Relaxed structures: V3PtB4

Biaxial strain was applied to V3PtB4 in the (001) plane. Positive strain is tensile. Indices refer to the conventional cell of the ordered crystal (Pmmm). The atoms and the rest of the lattice relaxed, so that the only stress is the imposed one.

V3PtB4 (Pmmm), relaxed in PBEsol (GPAW):
{"group": "Pmmm", "cell": {"a": 2.967, "b": 3.091, "c": 8.134}, "sites": [["B", "2r", 0, 0.5, 0.2196], ["B", "2t", 0.5, 0.5, 0.1068], ["Pt", "1g", 0, 0.5, 0.5], ["V", "1a", 0, 0, 0], ["V", "2s", 0.5, 0, 0.2957]]}

V3PtB4 (Pmmm), -3% biaxial strain in the (001) plane, relaxed in r2SCAN (VASP):
{"group": "Pmmm", "cell": {"a": 2.886, "b": 3.015, "c": 8.438}, "sites": [["B", "2r", 0, 0.5, 0.2143], ["B", "2t", 0.5, 0.5, 0.1037], ["Pt", "1g", 0, 0.5, 0.5], ["V", "1a", 0, 0, 0], ["V", "2s", 0.5, 0, 0.2913]]}

V3PtB4 (Pmmm), -3% biaxial strain in the (001) plane, relaxed in PBEsol (GPAW):
{"group": "Pmmm", "cell": {"a": 2.878, "b": 2.998, "c": 8.424}, "sites": [["B", "2r", 0, 0.5, 0.2146], ["B", "2t", 0.5, 0.5, 0.1036], ["Pt", "1g", 0, 0.5, 0.5], ["V", "1a", 0, 0, 0], ["V", "2s", 0.5, 0, 0.2922]]}

V3PtB4 (Pmmm), -1.5% biaxial strain in the (001) plane, relaxed in r2SCAN (VASP):
{"group": "Pmmm", "cell": {"a": 2.931, "b": 3.062, "c": 8.267}, "sites": [["B", "2r", 0, 0.5, 0.2179], ["B", "2t", 0.5, 0.5, 0.1056], ["Pt", "1g", 0, 0.5, 0.5], ["V", "1a", 0, 0, 0], ["V", "2s", 0.5, 0, 0.2933]]}

V3PtB4 (Pmmm), -1.5% biaxial strain in the (001) plane, relaxed in PBEsol (GPAW):
{"group": "Pmmm", "cell": {"a": 2.923, "b": 3.045, "c": 8.264}, "sites": [["B", "2r", 0, 0.5, 0.2178], ["B", "2t", 0.5, 0.5, 0.1054], ["Pt", "1g", 0, 0.5, 0.5], ["V", "1a", 0, 0, 0], ["V", "2s", 0.5, 0, 0.2941]]}

V3PtB4 (Pmmm), +1.5% biaxial strain in the (001) plane, relaxed in r2SCAN (VASP):
{"group": "Pmmm", "cell": {"a": 3.02, "b": 3.155, "c": 8.038}, "sites": [["B", "2r", 0, 0.5, 0.2204], ["B", "2t", 0.5, 0.5, 0.1081], ["Pt", "1g", 0, 0.5, 0.5], ["V", "1a", 0, 0, 0], ["V", "2s", 0.5, 0, 0.2958]]}

V3PtB4 (Pmmm), +1.5% biaxial strain in the (001) plane, relaxed in PBEsol (GPAW):
{"group": "Pmmm", "cell": {"a": 3.012, "b": 3.137, "c": 8.029}, "sites": [["B", "2r", 0, 0.5, 0.2204], ["B", "2t", 0.5, 0.5, 0.108], ["Pt", "1g", 0, 0.5, 0.5], ["V", "1a", 0, 0, 0], ["V", "2s", 0.5, 0, 0.2969]]}

V3PtB4 (Pmmm), +3% biaxial strain in the (001) plane, relaxed in r2SCAN (VASP):
{"group": "Pmmm", "cell": {"a": 3.065, "b": 3.202, "c": 7.956}, "sites": [["B", "2r", 0, 0.5, 0.2207], ["B", "2t", 0.5, 0.5, 0.109], ["Pt", "1g", 0, 0.5, 0.5], ["V", "1a", 0, 0, 0], ["V", "2s", 0.5, 0, 0.297]]}

V3PtB4 (Pmmm), +3% biaxial strain in the (001) plane, relaxed in PBEsol (GPAW):
{"group": "Pmmm", "cell": {"a": 3.056, "b": 3.184, "c": 7.943}, "sites": [["B", "2r", 0, 0.5, 0.2207], ["B", "2t", 0.5, 0.5, 0.109], ["Pt", "1g", 0, 0.5, 0.5], ["V", "1a", 0, 0, 0], ["V", "2s", 0.5, 0, 0.2983]]}

V3PtB4 (Pmmm), +3% biaxial strain in the (001) plane, other dimensions held, relaxed in r2SCAN (VASP):
{"group": "Pmmm", "cell": {"a": 3.065, "b": 3.202, "c": 8.14}, "sites": [["B", "2r", 0, 0.5, 0.2204], ["B", "2t", 0.5, 0.5, 0.1082], ["Pt", "1g", 0, 0.5, 0.5], ["V", "1a", 0, 0, 0], ["V", "2s", 0.5, 0, 0.2948]]}

V3PtB4 (Pmmm), +3% biaxial strain in the (001) plane, other dimensions held, relaxed in PBEsol (GPAW):
{"group": "Pmmm", "cell": {"a": 3.056, "b": 3.184, "c": 8.133}, "sites": [["B", "2r", 0, 0.5, 0.2204], ["B", "2t", 0.5, 0.5, 0.1082], ["Pt", "1g", 0, 0.5, 0.5], ["V", "1a", 0, 0, 0], ["V", "2s", 0.5, 0, 0.2961]]}
